Relaxed structures: P4/nmm TmOI(001) on I4/mmm Bi2O2Se(101)

7 cells of TmOI(001) on 4 of Bi2O2Se(101), with [120] along [13-1]; the film is strained by +0.6% and −4.7% in the plane and +2.3% along its normal. The learned potential PET-MAD placed the film on the substrate, for up to three pairs of terminations. DFT then relaxed up to 6 Å on each side of the interface, with the rest of the substrate held and the rest of the film rigid, and the same atoms of each slab alone.

The interface (48 Bi, 28 I, 76 O, 24 Se and 28 Tm atoms), relaxed in r2SCAN+rVV10:
204
Lattice="-5.8267 6.4131 0 -9.7112 -6.4131 0 0 0 53.76" pbc="T T F"
Bi -9.727 -5.056 7.153
Bi -11.669 1.358 7.153
Bi -7.784 1.358 7.153
Bi -3.9 1.358 7.153
O -11.655 -3.82 7.33
O -7.77 -3.82 7.33
O -9.713 2.593 7.33
O -5.828 2.593 7.33
Se -13.59 -0.577 8.253
Se -9.706 -0.577 8.253
Se -5.821 -0.577 8.253
Se -1.937 -0.577 8.253
O -9.712 -4.182 9.133
O -11.654 2.232 9.133
O -7.77 2.232 9.133
O -3.885 2.232 9.133
Bi -11.656 -2.987 9.342
Bi -7.772 -2.987 9.342
Bi -9.714 3.426 9.342
Bi -5.829 3.426 9.342
Bi -9.712 -5.953 10.728
Bi -11.654 0.46 10.728
Bi -7.77 0.46 10.728
Bi -3.885 0.46 10.728
O -7.769 -4.659 11.013
O -9.711 1.754 11.013
O -5.827 1.754 11.013
O -1.942 1.754 11.013
Se -13.596 -1.707 11.933
Se -9.711 -1.707 11.933
Se -5.827 -1.707 11.933
Se -7.769 4.706 11.933
O -9.711 -5.208 12.859
O -11.653 1.205 12.859
O -7.769 1.205 12.859
O -3.884 1.205 12.859
Bi -11.653 -4.006 13.241
Bi -7.769 -4.006 13.241
Bi -9.711 2.407 13.241
Bi -5.827 2.407 13.241
Bi -11.653 -0.585 14.328
Bi -7.769 -0.585 14.328
Bi -3.884 -0.585 14.328
Bi -5.827 5.828 14.328
O -13.596 0.617 14.71
O -9.711 0.617 14.71
O -5.827 0.617 14.71
O -1.942 0.617 14.71
Se -9.711 -2.884 15.635
Se -5.827 -2.884 15.635
Se -7.769 3.529 15.635
Se -3.884 3.529 15.635
O -9.711 -6.385 16.561
O -11.653 0.029 16.561
O -7.769 0.029 16.561
O -3.884 0.029 16.561
Bi -13.596 1.231 16.943
Bi -9.711 1.231 16.943
Bi -5.827 1.231 16.943
Bi -1.942 1.231 16.943
Bi -11.653 -1.762 18.03
Bi -7.769 -1.762 18.03
Bi -3.884 -1.762 18.03
Bi -5.827 4.652 18.03
O -13.596 -0.56 18.412
O -9.711 -0.56 18.412
O -5.827 -0.56 18.412
O -1.942 -0.56 18.412
Se -9.711 -4.06 19.337
Se -11.653 2.353 19.337
Se -7.769 2.353 19.337
Se -3.884 2.353 19.337
O -11.653 -1.148 20.263
O -7.769 -1.148 20.263
O -3.884 -1.148 20.263
O -5.827 5.265 20.263
Bi -13.596 0.054 20.645
Bi -9.711 0.054 20.645
Bi -5.827 0.054 20.645
Bi -1.942 0.054 20.645
Bi -11.653 -2.938 21.732
Bi -7.769 -2.938 21.732
Bi -9.711 3.475 21.732
Bi -5.827 3.475 21.732
O -13.596 -1.736 22.114
O -9.711 -1.736 22.114
O -5.827 -1.736 22.114
O -7.769 4.677 22.114
Se -9.706 -5.263 23.005
Se -11.648 1.15 23.011
Se -7.765 1.148 23.01
Se -3.881 1.149 23.004
O -11.649 -2.287 23.964
O -7.763 -2.292 23.966
O -3.88 -2.29 23.966
O -5.823 4.128 23.964
Bi -13.601 -0.996 24.231
Bi -9.713 -1.001 24.235
Bi -5.828 -0.996 24.239
Bi -1.947 -0.992 24.236
Bi -11.651 -3.951 25.637
Bi -7.757 -3.953 25.636
Bi -9.7 2.472 25.641
Bi -5.825 2.474 25.643
O -9.702 -2.781 25.83
O -5.818 -2.772 25.841
O -3.88 3.646 25.833
O -7.765 3.655 25.845
Se -9.704 -6.388 26.765
Se -11.632 0.024 26.789
Se -7.747 0.013 26.785
Se -3.876 0.017 26.764
O -11.653 -3.154 27.642
O -9.695 3.271 27.646
O -5.826 3.275 27.64
O -7.754 -3.162 27.65
Bi -13.574 -1.881 27.815
Bi -9.691 -1.908 27.817
Bi -5.817 -1.908 27.836
Bi -7.757 4.531 27.835
I -10.322 -5.675 31.018
I -4.216 -0.189 31.03
I -12.537 1.656 31.019
I -8.925 2.551 31.046
I -11.449 -2.004 31.076
I -7.831 -1.096 31.053
I -5.332 3.472 31.076
Tm -9.064 -3.398 32.953
Tm -5.459 -2.481 32.953
Tm -13.79 -0.633 32.958
Tm -10.185 0.285 32.959
Tm -6.577 1.195 32.961
Tm -2.965 2.103 32.958
Tm -7.682 4.855 32.956
O -8.516 -5.221 34.029
O -13.23 -2.473 34.024
O -9.624 -1.558 34.017
O -6.019 -0.644 34.018
O -2.413 0.274 34.024
O -10.734 2.11 34.032
O -7.126 3.025 34.032
O -10.872 -3.849 34.061
O -7.265 -2.933 34.062
O -3.659 -2.016 34.065
O -11.985 -0.18 34.069
O -8.378 0.734 34.069
O -4.769 1.648 34.065
O -5.88 5.316 34.068
Tm -10.321 -5.68 35.137
Tm -11.426 -2.015 35.132
Tm -7.822 -1.101 35.132
Tm -4.217 -0.185 35.134
Tm -12.538 1.651 35.14
Tm -8.929 2.567 35.14
Tm -5.321 3.483 35.136
I -9.069 -3.39 37.039
I -5.462 -2.473 37.039
I -13.786 -0.641 37.039
I -10.179 0.275 37.039
I -6.572 1.191 37.039
I -2.965 2.107 37.039
I -7.682 4.856 37.039
I -10.317 -5.679 40.362
I -11.427 -2.014 40.362
I -7.82 -1.098 40.362
I -4.213 -0.182 40.362
I -12.537 1.65 40.362
I -8.93 2.567 40.362
I -5.323 3.483 40.362
Tm -9.07 -3.389 42.281
Tm -5.463 -2.473 42.281
Tm -13.787 -0.64 42.281
Tm -10.18 0.276 42.281
Tm -6.573 1.192 42.281
Tm -2.966 2.108 42.281
Tm -7.683 4.857 42.281
O -8.513 -5.222 43.403
O -10.87 -3.851 43.445
O -7.263 -2.934 43.445
O -13.229 -2.474 43.403
O -3.656 -2.018 43.445
O -9.623 -1.558 43.403
O -6.015 -0.642 43.403
O -11.98 -0.186 43.445
O -2.408 0.275 43.403
O -8.373 0.73 43.445
O -4.766 1.646 43.445
O -10.732 2.107 43.403
O -7.125 3.023 43.403
O -5.876 5.311 43.445
Tm -10.314 -5.683 44.569
Tm -11.424 -2.018 44.569
Tm -7.817 -1.102 44.569
Tm -4.21 -0.186 44.569
Tm -12.534 1.646 44.569
Tm -8.927 2.563 44.569
Tm -5.32 3.479 44.569
I -9.066 -3.393 46.507
I -5.459 -2.477 46.507
I -13.783 -0.644 46.507
I -10.176 0.272 46.507
I -6.569 1.188 46.507
I -2.962 2.104 46.507
I -7.679 4.853 46.507

The strained slab of P4/nmm TmOI(001) alone (28 I, 28 O and 28 Tm atoms), relaxed in r2SCAN+rVV10:
84
Lattice="-5.8267 6.4131 0 -9.7112 -6.4131 0 0 0 28.8" pbc="T T F"
I -10.303 -5.677 6.745
I -11.413 -2.012 6.745
I -7.806 -1.096 6.745
I -4.199 -0.18 6.745
I -12.522 1.653 6.745
I -8.915 2.569 6.745
I -5.308 3.485 6.745
Tm -9.054 -3.386 8.656
Tm -5.447 -2.47 8.656
Tm -13.771 -0.638 8.656
Tm -10.164 0.279 8.656
Tm -6.557 1.195 8.656
Tm -2.95 2.111 8.656
Tm -7.667 4.859 8.656
O -8.499 -5.218 9.726
O -13.216 -2.47 9.726
O -9.609 -1.554 9.726
O -6.002 -0.638 9.726
O -2.395 0.278 9.726
O -10.719 2.111 9.726
O -7.112 3.027 9.726
O -10.858 -3.844 9.766
O -7.251 -2.928 9.766
O -3.644 -2.012 9.766
O -11.967 -0.18 9.766
O -8.361 0.737 9.766
O -4.753 1.653 9.766
O -5.863 5.317 9.766
Tm -10.303 -5.676 10.837
Tm -11.413 -2.012 10.837
Tm -7.806 -1.096 10.837
Tm -4.199 -0.179 10.837
Tm -12.522 1.653 10.837
Tm -8.915 2.569 10.837
Tm -5.308 3.485 10.837
I -9.053 -3.386 12.75
I -5.446 -2.47 12.75
I -13.77 -0.637 12.75
I -10.163 0.279 12.75
I -6.556 1.195 12.75
I -2.949 2.111 12.75
I -7.666 4.86 12.75
I -10.302 -5.675 16.072
I -11.412 -2.01 16.072
I -7.805 -1.094 16.072
I -4.198 -0.178 16.072
I -12.522 1.654 16.072
I -8.915 2.57 16.072
I -5.308 3.486 16.072
Tm -9.054 -3.385 17.991
Tm -5.447 -2.469 17.991
Tm -13.771 -0.637 17.991
Tm -10.164 0.28 17.991
Tm -6.557 1.196 17.991
Tm -2.95 2.112 17.991
Tm -7.667 4.86 17.991
O -8.497 -5.219 19.113
O -13.214 -2.47 19.113
O -9.607 -1.554 19.113
O -6 -0.638 19.113
O -2.393 0.278 19.113
O -10.717 2.111 19.113
O -7.11 3.027 19.113
O -10.855 -3.847 19.155
O -7.248 -2.931 19.155
O -3.641 -2.015 19.155
O -11.965 -0.182 19.155
O -8.358 0.734 19.155
O -4.751 1.65 19.155
O -5.86 5.315 19.155
Tm -10.299 -5.679 20.279
Tm -11.408 -2.014 20.279
Tm -7.801 -1.098 20.279
Tm -4.194 -0.182 20.279
Tm -12.518 1.65 20.279
Tm -8.911 2.566 20.279
Tm -5.304 3.483 20.279
I -9.051 -3.389 22.218
I -5.444 -2.473 22.218
I -13.768 -0.64 22.218
I -10.161 0.276 22.218
I -6.554 1.192 22.218
I -2.947 2.108 22.218
I -7.664 4.857 22.218
